Relaxed point defects in CdMgTe2 (Cmmm)

Each is one defect in a periodic cell, named by the atoms that it adds and removes. Nearby atoms may have rearranged, and its site needn't be the most stable one. Unless it was free, the lattice is the bulk crystal's, which may come from another functional.

One Cd vacancy (Cd15Mg16Te32), relaxed in r2SCAN:
63
Lattice="0 11.0358 -9.3236 0 -22.0717 0 -11.2477 -11.0358 18.6471" pbc="T T T"
Mg -0.035 -3.565 -7.03
Mg -0.12 7.411 -7.042
Te -0.036 -13.129 -4.694
Te -0.128 -2.074 -4.705
Cd -2.001 0.104 -4.65
Cd -2.004 -11.055 -4.612
Te -0.167 -8.815 -4.513
Mg -0.091 -14.712 -2.379
Te -1.939 -16.887 -2.273
Te -3.573 -10.957 -2.289
Te -2.106 -5.546 -2.311
Mg -0.088 -3.583 -2.34
Te -3.464 0.142 -2.225
Cd -3.694 -16.682 -0.084
Te -5.549 -14.475 -0.077
Te -0.131 -13.132 -0.066
Cd -3.673 -5.519 0.018
Te -5.542 -3.337 -0.014
Cd -2.015 -10.928 0.05
Cd -1.821 -0.368 0.078
Mg -6.046 -9 2.187
Te -2.119 -16.544 2.29
Mg -4.857 -13.358 2.305
Te -3.489 0.066 2.311
Mg -5.708 1.826 2.258
Te -3.745 -10.848 2.356
Te -2.103 -5.635 2.358
Mg -5.531 -1.901 2.367
Te -5.658 -18.723 4.592
Cd -7.533 -16.579 4.641
Te -5.722 -7.657 4.617
Cd -3.65 -16.696 4.677
Te -5.534 -14.471 4.695
Cd -3.61 -5.698 4.736
Cd -7.5 -5.395 4.726
Te -5.424 -3.431 4.712
Te -7.769 -11.098 6.761
Mg -5.823 -20.271 6.914
Mg -5.7 -23.85 6.955
Te -9.093 -16.455 7.001
Mg -5.523 -12.841 6.973
Mg -5.721 -9.164 6.959
Te -9.162 -5.429 6.998
Te -7.856 -22.133 7.081
Te -5.667 -18.609 9.194
Cd -9.29 -11.139 9.183
Cd -7.527 -16.447 9.348
Te -5.743 -7.646 9.286
Te -11.045 -2.186 9.306
Te -11.177 -8.957 9.422
Cd -7.617 -5.461 9.351
Te -10.734 -20.13 9.798
Te -8.555 -21.486 11.028
Te -7.733 -11.17 11.563
Te -9.094 -16.371 11.707
Mg -11.166 -7.423 11.75
Te -9.167 -5.445 11.692
Mg -11.147 -18.287 11.868
Cd -9.461 -21.872 13.752
Cd -9.216 -11.152 13.995
Te -11.141 -8.965 14.07
Mg -10.843 -29.66 16.475
Mg -11.214 -18.398 16.469
